Relaxed crystal structures

Fe2Ga3Si (Fd-3m), relaxed in r2SCAN:
{"group": "Fd-3m", "origin": 2, "cell": {"a": 10.802}, "sites": [["Fe", "32e", 0.2162, 0.2162, 0.2162], ["Ga", "48f", 0.4265, 0.125, 0.125], ["Si", "16c", 0, 0, 0]]}

Fe2Ga3Ge (Fd-3m), relaxed in r2SCAN:
{"group": "Fd-3m", "origin": 2, "cell": {"a": 11.042}, "sites": [["Fe", "32e", 0.2195, 0.2195, 0.2195], ["Ga", "48f", 0.4304, 0.125, 0.125], ["Ge", "16c", 0, 0, 0]]}

Mg3Ni2Ga (Fd-3m), relaxed in r2SCAN:
{"group": "Fd-3m", "origin": 2, "cell": {"a": 11.414}, "sites": [["Mg", "48f", 0.4293, 0.125, 0.125], ["Ni", "32e", 0.2057, 0.2057, 0.2057], ["Ga", "16c", 0, 0, 0]]}

Mg3Ni2Zn (Fd-3m), relaxed in r2SCAN:
{"group": "Fd-3m", "origin": 2, "cell": {"a": 11.409}, "sites": [["Mg", "48f", 0.4268, 0.125, 0.125], ["Ni", "32e", 0.2052, 0.2052, 0.2052], ["Zn", "16c", 0, 0, 0]]}

Mg3Ni2Ge (Fd-3m), relaxed in r2SCAN:
{"group": "Fd-3m", "origin": 2, "cell": {"a": 11.377}, "sites": [["Mg", "48f", 0.4292, 0.125, 0.125], ["Ni", "32e", 0.2068, 0.2068, 0.2068], ["Ge", "16c", 0, 0, 0]]}
